Relaxed crystal structures

AlTiO3 (R32), relaxed in PBE:
{"group": "R32", "cell": {"a": 5.038, "c": 13.218}, "sites": [["Ti", "6c", 0, 0, 0.0949], ["Al", "6c", 0, 0, 0.399], ["O", "9d", 0.3329, 0, 0], ["O", "9e", 0.7083, 0, 0.5]]}

Ti2VO6 (P42/mnm), relaxed in PBE:
{"group": "P4_2/mnm", "cell": {"a": 4.625, "c": 8.781}, "sites": [["V", "2a", 0, 0, 0], ["Ti", "4e", 0, 0, 0.3327], ["O", "4f", 0.3013, 0.3013, 0], ["O", "8j", 0.3055, 0.3055, 0.3369]]}

Ti2SiO6 (P42/mnm), relaxed in PBE:
{"group": "P4_2/mnm", "cell": {"a": 4.501, "c": 8.661}, "sites": [["Si", "2a", 0, 0, 0], ["Ti", "4e", 0, 0, 0.3338], ["O", "4f", 0.2916, 0.2916, 0], ["O", "8j", 0.3127, 0.3127, 0.346]]}

Ti2SiO6 (I4/mmm), relaxed in PBE:
{"group": "I4/mmm", "cell": {"a": 3.358, "c": 14.305}, "sites": [["Si", "2a", 0, 0, 0], ["Ti", "4e", 0, 0, 0.3343], ["O", "8g", 0, 0.5, 0.0793], ["O", "4d", 0, 0.5, 0.25]]}
